Relaxed structures from a DFT study of N on Si's site at the 30° Shockley partial in Si (Fd-3m)

They can include metastable forms and reference structures, such as a clean host or a free molecule. Learned potentials proposed many of the starting structures, and made any amorphous part.

The defect in the dipole's cell (NSi575, charge +1), relaxed in r2SCAN:
576
Lattice="20.5541 -18.8822 0.9265 19.5229 18.8822 -0.7957 0 0 15.3992" pbc="T T T"
Si 11.992 9.029 -0.319
Si 27.578 9.803 -0.256
Si 25.392 6.666 -0.166
Si 25.368 9.015 -0.18
Si 14.228 9.818 -0.205
Si 14.25 12.189 -0.188
Si 16.553 3.533 -0.08
Si 23.244 3.528 -0.058
Si 16.5 5.891 -0.149
Si 23.182 5.88 -0.116
Si 18.726 6.669 -0.119
Si 18.706 9.027 -0.138
Si 20.93 9.807 -0.133
Si 20.937 12.164 -0.107
Si 23.157 12.948 -0.133
Si 16.493 12.959 -0.12
Si 23.187 15.305 -0.069
Si 21.034 2.74 -0.034
Si 16.543 15.32 -0.05
Si 18.786 16.107 -0.022
Si 12.38 -0.413 0.142
Si 18.942 -0.396 0.096
Si 14.554 0.388 0.072
Si 21.157 0.388 0.085
Si 12.424 -2.781 0.265
Si 25.79 -2.731 0.264
Si 28.091 -6.658 0.402
Si 10.29 -6.038 0.434
Si 10.284 -3.728 0.434
Si 30.323 -3.461 0.427
Si 30.322 -5.847 0.5
Si 8.054 -6.742 0.558
Si 5.873 -2.777 0.669
Si 32.522 -2.603 0.82
Si 5.942 -0.395 0.845
Si 3.775 0.407 0.935
Si 39.51 -0.406 1.066
Si 37.31 0.407 1.116
Si 4.058 2.762 1.157
Si 6.329 3.527 1.239
Si 32.508 -0.183 1.25
Si 6.375 5.893 1.316
Si 33.073 3.507 1.403
Si 33.097 5.877 1.465
Si 8.625 6.646 1.517
N 30.925 0.651 1.591
Si 30.933 2.477 1.573
Si 28.727 6.671 1.618
Si 28.705 9.023 1.64
Si 10.875 9.84 1.579
Si 9.181 -0.625 1.714
Si 10.949 2.692 1.679
Si 13.136 5.879 1.681
Si 26.521 5.885 1.746
Si 15.354 9.036 1.734
Si 13.174 3.515 1.763
Si 26.58 3.532 1.797
Si 19.846 5.882 1.814
Si 15.366 6.672 1.759
Si 22.064 6.664 1.805
Si 22.039 9.017 1.788
Si 17.587 9.813 1.782
Si 24.256 9.797 1.751
Si 24.254 12.146 1.773
Si 17.601 12.174 1.807
Si 19.832 12.955 1.825
Si 29.319 -0.169 1.875
Si 17.685 2.745 1.867
Si 24.378 2.741 1.867
Si 19.904 3.527 1.874
Si 19.876 15.312 1.894
Si 22.104 16.106 1.879
Si 15.605 -0.4 2.044
Si 22.329 -0.399 2.004
Si 11.243 0.365 2.037
Si 17.813 0.392 2.009
Si 24.559 0.392 1.974
Si 17.954 -16.109 2.087
Si 20.184 -15.313 2.073
Si 20.242 -12.954 2.145
Si 20.19 -3.534 2.117
Si 15.73 -2.754 2.129
Si 22.414 -2.752 2.126
Si 15.794 -12.198 2.194
Si 22.475 -12.167 2.164
Si 15.809 -9.836 2.224
Si 22.501 -9.801 2.195
Si 18.03 -9.039 2.189
Si 24.739 -9.013 2.243
Si 18.017 -6.68 2.179
Si 24.748 -6.638 2.224
Si 13.574 -5.908 2.241
Si 20.238 -5.891 2.171
Si 13.531 -3.554 2.192
Si 26.991 -3.433 2.221
Si 11.392 -9.069 2.344
Si 26.991 -5.827 2.299
Si 9.168 -2.886 2.325
Si 29.258 -2.57 2.289
Si 29.201 -9.853 2.402
Si 11.378 -6.73 2.368
Si 31.445 -6.658 2.461
Si 6.945 -5.963 2.498
Si 6.96 -3.623 2.543
Si 33.682 -5.873 2.639
Si 33.71 -3.494 2.701
Si 7.247 0.363 2.693
Si 35.981 -2.762 2.801
Si 2.698 -0.407 2.853
Si 0.503 0.401 2.9
Si 36.153 -0.398 2.997
Si 33.964 0.454 3.059
Si 7.474 2.703 3.148
Si 34.184 2.796 3.311
Si 32.035 6.697 3.407
Si 9.746 3.43 3.535
Si 29.864 3.514 3.471
Si 9.752 5.823 3.476
Si 29.846 5.88 3.509
Si 11.992 9.03 3.531
Si 11.988 6.648 3.578
Si 14.225 9.828 3.641
Si 27.589 9.798 3.579
Si 14.32 2.735 3.729
Si 27.679 2.764 3.747
Si 16.495 5.886 3.7
Si 23.188 5.881 3.726
Si 18.722 6.667 3.729
Si 25.4 6.67 3.672
Si 18.705 9.025 3.709
Si 25.373 9.02 3.663
Si 20.93 9.808 3.714
Si 14.24 12.205 3.657
Si 20.942 12.166 3.738
Si 23.165 12.949 3.713
Si 16.485 12.964 3.731
Si 27.981 0.433 3.806
Si 21.037 2.742 3.806
Si 16.546 3.528 3.769
Si 23.247 3.527 3.781
Si 16.528 15.325 3.802
Si 23.209 15.307 3.774
Si 18.77 16.109 3.828
Si 18.971 -0.395 3.923
Si 25.719 -0.387 3.907
Si 21.181 0.39 3.904
Si 21.268 -16.115 3.988
Si 16.877 -15.304 4.037
Si 23.512 -15.321 4.015
Si 19.065 -2.749 4.029
Si 12.228 -0.43 4.046
Si 14.444 0.385 3.95
Si 16.913 -12.952 4.104
Si 23.574 -12.961 4.091
Si 19.135 -12.166 4.077
Si 19.15 -9.809 4.109
Si 21.377 -9.025 4.115
Si 21.366 -6.666 4.102
Si 16.906 -5.894 4.103
Si 23.597 -5.884 4.131
Si 16.855 -3.54 4.052
Si 23.558 -3.524 4.067
Si 12.417 -2.776 4.122
Si 25.793 -2.735 4.11
Si 25.817 -12.187 4.157
Si 12.509 -9.848 4.235
Si 25.847 -9.817 4.181
Si 14.713 -9.039 4.158
Si 14.696 -6.686 4.151
Si 28.086 -9.037 4.297
Si 28.098 -6.653 4.252
Si 10.247 -5.917 4.289
Si 10.225 -3.555 4.297
Si 30.356 -3.443 4.29
Si 8.05 -6.735 4.403
Si 30.331 -5.837 4.351
Si 5.914 -2.797 4.509
Si 6.121 -0.434 4.632
Si 32.622 -2.757 4.663
Si 3.91 0.39 4.737
Si 39.439 -0.403 4.929
Si 32.892 -0.419 4.952
Si 37.229 0.403 4.978
Si 4.077 2.754 4.996
Si 6.342 3.517 5.073
Si 6.383 5.886 5.157
Si 33.137 3.642 5.262
Si 33.139 5.973 5.326
Si 8.63 6.644 5.362
Si 10.874 9.84 5.429
Si 30.929 0.624 5.46
Si 10.923 2.678 5.544
Si 30.934 2.909 5.475
Si 13.127 5.868 5.533
Si 28.725 6.661 5.463
Si 28.705 9.013 5.477
Si 13.16 3.5 5.617
Si 26.51 5.897 5.593
Si 15.36 6.666 5.607
Si 22.065 6.664 5.648
Si 15.352 9.033 5.578
Si 22.038 9.017 5.635
Si 17.587 9.809 5.629
Si 24.255 9.795 5.597
Si 24.249 12.144 5.626
Si 17.689 2.747 5.711
Si 24.354 2.743 5.715
Si 19.906 3.528 5.718
Si 26.544 3.549 5.654
Si 19.847 5.883 5.659
Si 17.604 12.17 5.651
Si 19.835 12.954 5.669
Si 19.882 15.312 5.733
Si 22.112 16.107 5.716
Si 15.639 -0.401 5.848
Si 22.303 -0.399 5.838
Si 17.838 0.394 5.827
Si 24.521 0.393 5.805
Si 17.94 -16.117 5.945
Si 20.172 -15.32 5.925
Si 28.931 -0.406 5.895
Si 20.229 -12.961 5.996
Si 22.461 -12.176 6.015
Si 15.83 -12.147 6.047
Si 22.486 -9.816 6.044
Si 18.044 -9.02 6.04
Si 18.022 -6.667 6.031
Si 20.242 -5.886 6.02
Si 13.537 -3.559 6.038
Si 20.19 -3.531 5.965
Si 15.736 -2.755 5.969
Si 22.412 -2.751 5.971
Si 11.091 0.346 5.988
Si 15.827 -9.8 6.076
Si 24.721 -9.038 6.094
Si 24.716 -6.675 6.074
Si 13.579 -5.912 6.08
Si 26.92 -3.528 6.078
Si 29.201 -9.854 6.25
Si 11.392 -9.077 6.164
Si 11.382 -6.738 6.165
Si 26.951 -5.892 6.153
Si 29.161 -2.741 6.167
Si 31.445 -6.657 6.318
Si 6.938 -5.966 6.349
Si 9.142 -2.876 6.303
Si 6.942 -3.627 6.42
Si 33.688 -5.899 6.516
Si 33.732 -3.532 6.608
Si 2.749 -0.405 6.642
Si 7.083 0.39 6.646
Si 35.985 -2.763 6.671
Si 0.548 0.4 6.699
Si 36.105 -0.395 6.897
Si 9.137 -0.623 6.958
Si 33.877 0.443 7.013
Si 7.444 2.72 7.017
Si 34.153 2.794 7.169
Si 9.745 5.827 7.33
Si 32.027 6.731 7.276
Si 9.731 3.438 7.391
Si 29.812 3.608 7.435
Si 29.818 5.95 7.404
Si 11.984 6.647 7.429
Si 11.992 9.027 7.381
Si 27.58 9.798 7.415
Si 16.5 5.894 7.549
Si 25.389 6.67 7.524
Si 25.367 9.018 7.512
Si 14.232 9.81 7.496
Si 14.257 12.177 7.515
Si 14.335 2.735 7.575
Si 27.641 2.777 7.582
Si 16.554 3.535 7.617
Si 23.232 3.529 7.633
Si 23.179 5.881 7.574
Si 18.727 6.67 7.578
Si 18.705 9.027 7.56
Si 20.93 9.807 7.564
Si 20.935 12.165 7.59
Si 23.156 12.948 7.564
Si 16.497 12.955 7.578
Si 23.185 15.305 7.628
Si 27.752 0.431 7.737
Si 21.025 2.741 7.656
Si 16.554 15.315 7.652
Si 18.793 16.107 7.676
Si 21.278 -16.117 7.829
Si 12.383 -0.413 7.841
Si 18.941 -0.395 7.776
Si 25.578 -0.404 7.773
Si 14.558 0.388 7.77
Si 21.154 0.388 7.751
Si 16.859 -15.314 7.89
Si 23.521 -15.327 7.854
Si 23.576 -12.967 7.934
Si 19.13 -12.173 7.931
Si 16.85 -3.533 7.903
Si 23.533 -3.541 7.919
Si 19.06 -2.748 7.878
Si 16.907 -12.956 7.959
Si 25.82 -12.198 8.002
Si 19.146 -9.815 7.961
Si 25.843 -9.829 8.03
Si 14.712 -9.026 8.012
Si 21.371 -9.033 7.967
Si 14.688 -6.677 8.005
Si 21.356 -6.676 7.953
Si 16.901 -5.887 7.954
Si 23.582 -5.898 7.983
Si 12.425 -2.781 7.963
Si 25.757 -2.753 7.964
Si 12.496 -9.808 8.093
Si 28.083 -9.05 8.15
Si 28.087 -6.67 8.109
Si 10.291 -6.04 8.129
Si 10.285 -3.73 8.131
Si 8.055 -6.746 8.242
Si 30.324 -5.856 8.213
Si 30.331 -3.47 8.167
Si 5.872 -2.78 8.366
Si 32.594 -2.719 8.526
Si 5.936 -0.397 8.541
Si 3.766 0.406 8.63
Si 39.517 -0.406 8.745
Si 37.321 0.406 8.797
Si 4.056 2.76 8.855
Si 6.327 3.525 8.938
Si 32.799 -0.375 8.966
Si 6.373 5.89 9.016
Si 33.109 3.62 9.133
Si 33.134 5.957 9.177
Si 8.624 6.641 9.217
Si 28.689 6.739 9.326
Si 28.687 9.07 9.336
Si 10.876 9.831 9.281
Si 9.18 -0.627 9.415
Si 10.95 2.691 9.379
Si 30.904 2.884 9.359
Si 13.137 5.878 9.38
Si 26.5 5.906 9.447
Si 15.355 9.037 9.439
Si 24.257 9.799 9.448
Si 13.176 3.514 9.463
Si 26.535 3.554 9.51
Si 19.847 5.882 9.512
Si 15.367 6.672 9.461
Si 22.066 6.663 9.502
Si 22.04 9.017 9.486
Si 17.589 9.812 9.483
Si 24.254 12.147 9.47
Si 17.602 12.173 9.509
Si 19.833 12.955 9.526
Si 17.686 2.746 9.565
Si 24.342 2.747 9.566
Si 19.904 3.526 9.572
Si 19.878 15.312 9.597
Si 22.105 16.105 9.579
Si 15.614 -0.398 9.741
Si 22.259 -0.402 9.696
Si 28.816 -0.388 9.68
Si 11.244 0.364 9.737
Si 17.826 0.393 9.705
Si 24.451 0.394 9.676
Si 17.957 -16.113 9.789
Si 20.184 -15.319 9.769
Si 20.237 -12.962 9.845
Si 20.182 -3.535 9.816
Si 15.735 -2.752 9.828
Si 22.398 -2.754 9.824
Si 15.823 -12.152 9.9
Si 22.468 -12.18 9.863
Si 15.824 -9.803 9.925
Si 22.486 -9.821 9.895
Si 18.041 -9.023 9.889
Si 24.719 -9.045 9.943
Si 18.019 -6.671 9.878
Si 24.708 -6.683 9.925
Si 13.576 -5.902 9.94
Si 20.236 -5.889 9.87
Si 13.534 -3.549 9.891
Si 26.898 -3.535 9.928
Si 30.875 0.618 9.939
Si 11.389 -9.058 10.047
Si 26.939 -5.898 10.004
Si 9.169 -2.889 10.023
Si 29.119 -2.715 10.01
Si 29.2 -9.859 10.103
Si 11.379 -6.721 10.068
Si 31.452 -6.67 10.169
Si 6.948 -5.973 10.192
Si 6.961 -3.63 10.239
Si 33.697 -5.906 10.357
Si 33.741 -3.543 10.43
Si 7.242 0.36 10.392
Si 36.005 -2.773 10.509
Si 2.69 -0.407 10.55
Si 0.492 0.4 10.601
Si 36.275 -0.418 10.724
Si 34.118 0.391 10.804
Si 7.472 2.701 10.848
Si 34.198 2.768 10.999
Si 32.028 6.724 11.121
Si 9.745 3.428 11.235
Si 29.789 3.722 11.247
Si 9.752 5.821 11.177
Si 29.791 6.028 11.246
Si 11.994 9.025 11.234
Si 11.989 6.644 11.279
Si 27.585 9.807 11.295
Si 14.323 2.735 11.43
Si 27.654 2.771 11.424
Si 16.498 5.885 11.402
Si 23.183 5.885 11.431
Si 18.725 6.666 11.43
Si 25.391 6.681 11.38
Si 18.707 9.025 11.41
Si 25.368 9.029 11.367
Si 14.227 9.825 11.354
Si 20.933 9.807 11.415
Si 14.244 12.201 11.381
Si 20.943 12.165 11.439
Si 23.167 12.948 11.413
Si 16.489 12.959 11.438
Si 21.029 2.743 11.511
Si 16.55 3.526 11.471
Si 23.235 3.531 11.49
Si 16.534 15.319 11.514
Si 23.21 15.306 11.475
Si 18.775 16.108 11.536
Si 18.967 -0.393 11.634
Si 25.528 -0.401 11.632
Si 21.172 0.391 11.626
Si 27.694 0.404 11.57
Si 21.267 -16.117 11.688
Si 16.879 -15.308 11.736
Si 23.512 -15.325 11.714
Si 19.066 -2.747 11.733
Si 12.234 -0.429 11.746
Si 14.451 0.385 11.65
Si 16.918 -12.953 11.805
Si 23.572 -12.965 11.791
Si 19.138 -12.169 11.779
Si 19.147 -9.813 11.811
Si 21.371 -9.033 11.817
Si 21.353 -6.676 11.804
Si 16.909 -5.889 11.805
Si 23.578 -5.899 11.834
Si 16.857 -3.536 11.755
Si 23.527 -3.543 11.772
Si 12.419 -2.775 11.822
Si 25.744 -2.748 11.814
Si 25.815 -12.191 11.859
Si 12.512 -9.828 11.941
Si 25.842 -9.824 11.882
Si 14.717 -9.025 11.861
Si 14.698 -6.676 11.854
Si 28.083 -9.045 12
Si 28.092 -6.666 11.953
Si 10.247 -5.915 11.992
Si 30.329 -5.846 12.05
Si 10.226 -3.554 11.997
Si 30.342 -3.458 11.989
Si 8.049 -6.728 12.11
Si 5.916 -2.803 12.209
Si 32.62 -2.729 12.342
Si 6.116 -0.437 12.331
Si 3.903 0.388 12.439
Si 30.931 0.61 12.389
Si 32.977 -0.401 12.693
Si 39.461 -0.406 12.655
Si 37.263 0.399 12.72
Si 4.076 2.753 12.697
Si 6.341 3.517 12.773
Si 33.13 3.617 12.942
Si 6.383 5.886 12.858
Si 33.143 5.952 13.016
Si 30.936 2.855 13.061
Si 8.63 6.644 13.063
Si 10.876 9.84 13.128
Si 10.923 2.678 13.244
Si 13.128 5.867 13.234
Si 28.71 6.696 13.222
Si 28.698 9.039 13.213
Si 13.161 3.498 13.317
Si 26.543 3.554 13.344
Si 26.504 5.902 13.299
Si 15.361 6.663 13.309
Si 15.354 9.028 13.284
Si 22.039 9.017 13.339
Si 17.588 9.808 13.332
Si 24.255 9.796 13.304
Si 24.25 12.144 13.329
Si 29.005 -0.352 13.403
Si 17.691 2.746 13.416
Si 24.354 2.745 13.421
Si 19.908 3.528 13.426
Si 19.848 5.883 13.364
Si 22.066 6.664 13.355
Si 17.607 12.168 13.356
Si 19.837 12.952 13.372
Si 19.885 15.31 13.439
Si 22.114 16.106 13.419
Si 17.841 0.394 13.539
Si 17.951 -16.117 13.642
Si 20.178 -15.318 13.627
Si 15.642 -0.4 13.554
Si 22.285 -0.398 13.58
Si 24.491 0.395 13.571
Si 20.233 -12.96 13.698
Si 15.828 -12.151 13.743
Si 22.464 -12.174 13.717
Si 22.488 -9.814 13.746
Si 18.043 -9.022 13.741
Si 18.021 -6.669 13.734
Si 20.24 -5.887 13.725
Si 13.538 -3.556 13.741
Si 20.188 -3.532 13.672
Si 15.737 -2.754 13.672
Si 22.408 -2.751 13.683
Si 11.091 0.346 13.686
Si 15.827 -9.803 13.776
Si 24.722 -9.034 13.795
Si 24.718 -6.67 13.773
Si 13.58 -5.91 13.784
Si 26.952 -5.88 13.847
Si 26.922 -3.512 13.767
Si 29.152 -2.688 13.831
Si 11.391 -9.071 13.873
Si 11.382 -6.733 13.871
Si 29.202 -9.853 13.951
Si 31.447 -6.658 14.014
Si 9.143 -2.876 14.003
Si 6.939 -5.966 14.058
Si 6.942 -3.627 14.124
Si 33.677 -5.863 14.227
Si 33.701 -3.478 14.313
Si 7.082 0.389 14.345
Si 35.975 -2.755 14.371
Si 2.754 -0.406 14.354
Si 0.556 0.4 14.42
Si 36.097 -0.394 14.639
Si 9.137 -0.622 14.656
Si 33.868 0.423 14.736
Si 7.444 2.72 14.717
Si 34.17 2.772 14.836
Si 9.745 5.827 15.03
Si 32.033 6.708 14.965
Si 9.73 3.438 15.09
Si 29.886 3.481 15.096
Si 29.856 5.859 15.101
Si 11.984 6.648 15.129
Si 27.677 2.77 15.249
Si 14.334 2.735 15.277
Si 27.955 0.441 15.381
Si 21.28 -16.115 15.533
Si 25.722 -0.385 15.472
Si 16.865 -15.315 15.583
Si 23.523 -15.324 15.557
Si 23.579 -12.964 15.635
Si 19.131 -12.17 15.632
Si 16.848 -3.536 15.607
Si 23.558 -3.525 15.623
Si 19.059 -2.749 15.585
Si 16.908 -12.961 15.654
Si 25.822 -12.193 15.704
Si 19.15 -9.813 15.662
Si 25.847 -9.822 15.729
Si 14.71 -9.036 15.711
Si 21.376 -9.026 15.668
Si 14.687 -6.684 15.707
Si 21.367 -6.668 15.655
Si 16.899 -5.891 15.657
Si 23.597 -5.883 15.685
Si 12.498 -9.825 15.793
Si 28.084 -9.041 15.849
